Relaxed structures: Fm-3m NaCl(100) on P-3m1 La2O2S(01-11)

4 cells of NaCl(100) on 2 of La2O2S(01-11), with [011] along [2-1-10]; the film is strained by +3.0% and −1.1% in the plane and −0.2% along its normal. The learned potential PET-MAD placed the film on the substrate, for up to three pairs of terminations. DFT then relaxed up to 6 Å on each side of the interface, with the rest of the substrate held and the rest of the film rigid, and the same atoms of each slab alone.

The interface (28 Cl, 24 La, 28 Na, 24 O and 12 S atoms), relaxed in r2SCAN+rVV10:
116
Lattice="4.0424 0 0 0 15.5305 0 0 0 50.4" pbc="T T F"
O 4.039 3.503 7.237
O 2.018 11.268 7.237
S 4.04 0.064 7.82
La 2.016 2.421 7.77
S 2.019 7.83 7.82
La 4.037 10.186 7.77
La 4.04 5.593 8.187
La 2.019 13.358 8.187
O 2.02 4.558 8.937
O 4.042 12.323 8.937
O 2.019 1.907 10.109
O 4.041 9.672 10.109
La 4.04 0.809 10.839
La 2.018 8.575 10.839
S 4.04 6.313 11.048
S 2.019 14.078 11.048
La 2.02 4.046 11.236
La 4.041 11.811 11.236
O 0 2.962 11.947
O 2.021 10.727 11.947
O 0 0.321 13.228
O 2.021 8.086 13.228
La 0 6.994 13.984
La 2.021 14.759 13.984
S 2.021 4.735 14.15
S 0 12.5 14.15
La 0 2.476 14.316
La 2.021 10.241 14.316
O 2.021 1.384 15.072
O 0 9.149 15.072
O 0 6.508 16.353
O 2.021 14.273 16.353
La 2.021 5.415 17.108
La 0 13.181 17.108
S 0 3.157 17.275
S 2.021 10.922 17.275
La 2.021 0.898 17.441
La 0 8.663 17.441
O 2.021 7.571 18.197
O 0 15.336 18.197
O 1.994 4.941 19.476
O 0.03 12.706 19.476
La 4.017 3.841 20.208
La 2.049 11.606 20.208
S 2.019 1.588 20.413
S 0.005 9.353 20.413
La 1.987 7.092 20.581
La 0.037 14.857 20.581
O 3.998 5.996 21.315
O 2.069 13.762 21.315
O 3.963 3.323 22.543
O 2.106 11.088 22.543
La 1.999 2.295 23.328
La 0.028 10.06 23.329
S 0.109 0.024 23.596
S 1.918 7.79 23.596
La 3.903 5.482 23.652
La 2.167 13.248 23.651
O 1.856 4.408 24.276
O 0.171 12.174 24.277
Na 0.699 0.182 26.44
Cl 2.927 2.109 26.423
Na 1.338 7.946 26.44
Cl 3.163 9.867 26.424
Na 1.4 4.225 26.567
Na 0.63 11.993 26.567
Cl 3.456 6.065 26.666
Cl 2.621 13.832 26.666
Cl 0.936 0.249 29.305
Na 3.025 2.167 29.271
Cl 1.081 4.109 29.324
Cl 1.107 8.013 29.306
Na 3.062 9.931 29.271
Cl 0.962 11.874 29.323
Na 3.131 6.076 29.364
Na 2.954 13.841 29.364
Na 1.022 0.241 32.093
Cl 3.043 2.182 32.093
Na 1.022 4.123 32.093
Cl 3.043 6.065 32.093
Na 1.022 8.006 32.093
Cl 3.043 9.947 32.093
Na 1.022 11.889 32.093
Cl 3.043 13.83 32.093
Cl 1.022 0.241 34.864
Na 3.043 2.182 34.864
Cl 1.022 4.123 34.864
Na 3.043 6.065 34.864
Cl 1.022 8.006 34.864
Na 3.043 9.947 34.864
Cl 1.022 11.889 34.864
Na 3.043 13.83 34.864
Na 1.022 0.241 37.636
Cl 3.043 2.182 37.636
Na 1.022 4.123 37.636
Cl 3.043 6.065 37.636
Na 1.022 8.006 37.636
Cl 3.043 9.947 37.636
Na 1.022 11.889 37.636
Cl 3.043 13.83 37.636
Cl 1.023 0.24 40.394
Na 3.053 2.188 40.425
Cl 1.023 4.123 40.394
Na 3.053 6.071 40.425
Cl 1.023 8.006 40.394
Na 3.053 9.953 40.425
Cl 1.023 11.888 40.394
Na 3.053 13.836 40.425
Na 1.024 0.24 43.125
Na 1.024 4.123 43.125
Na 1.024 8.006 43.125
Na 1.024 11.888 43.125
Cl 3.045 2.18 43.228
Cl 3.045 6.063 43.228
Cl 3.045 9.945 43.228
Cl 3.045 13.828 43.228

The strained slab of Fm-3m NaCl(100) alone (28 Cl and 28 Na atoms), relaxed in r2SCAN+rVV10:
56
Lattice="4.0424 0 0 0 15.5305 0 0 0 30.24" pbc="T T F"
Cl 3.054 2.195 6.757
Cl 3.05 6.079 6.758
Cl 3.04 9.962 6.762
Cl 3.061 13.844 6.759
Na 1.036 0.254 6.86
Na 1.032 4.134 6.862
Na 1.026 8.021 6.862
Na 1.042 11.904 6.864
Cl 1.033 0.254 9.588
Na 3.05 2.195 9.552
Cl 1.027 4.137 9.587
Na 3.056 6.078 9.551
Cl 1.029 8.02 9.59
Na 3.052 9.962 9.554
Cl 1.031 11.903 9.588
Na 3.054 13.842 9.552
Na 1.03 0.258 12.347
Cl 3.051 2.2 12.347
Na 1.03 4.141 12.347
Cl 3.051 6.082 12.347
Na 1.03 8.024 12.347
Cl 3.051 9.965 12.347
Na 1.03 11.906 12.347
Cl 3.051 13.848 12.347
Cl 1.03 0.258 15.119
Na 3.051 2.2 15.119
Cl 1.03 4.141 15.119
Na 3.051 6.082 15.119
Cl 1.03 8.024 15.119
Na 3.051 9.965 15.119
Cl 1.03 11.906 15.119
Na 3.051 13.848 15.119
Na 1.03 0.258 17.89
Cl 3.051 2.2 17.89
Na 1.03 4.141 17.89
Cl 3.051 6.082 17.89
Na 1.03 8.024 17.89
Cl 3.051 9.965 17.89
Na 1.03 11.906 17.89
Cl 3.051 13.848 17.89
Cl 1.031 0.258 20.649
Cl 1.031 4.14 20.649
Cl 1.031 8.023 20.649
Cl 1.031 11.906 20.649
Na 3.062 2.205 20.68
Na 3.062 6.088 20.68
Na 3.062 9.971 20.68
Na 3.062 13.853 20.68
Na 1.032 0.258 23.379
Na 1.032 4.14 23.379
Na 1.032 8.023 23.379
Na 1.032 11.906 23.379
Cl 3.053 2.197 23.483
Cl 3.053 6.08 23.483
Cl 3.053 9.963 23.483
Cl 3.053 13.845 23.483
